Relaxed crystal structures

Sr3Lu2Si3O12 (Ia-3d), relaxed in r2SCAN:
{"group": "Ia-3d", "cell": {"a": 12.753}, "sites": [["Sr", "24c", 0.125, 0, 0.25], ["Lu", "16a", 0, 0, 0], ["Si", "24d", 0.375, 0, 0.25], ["O", "96h", 0.0444, 0.0481, 0.6606]]}
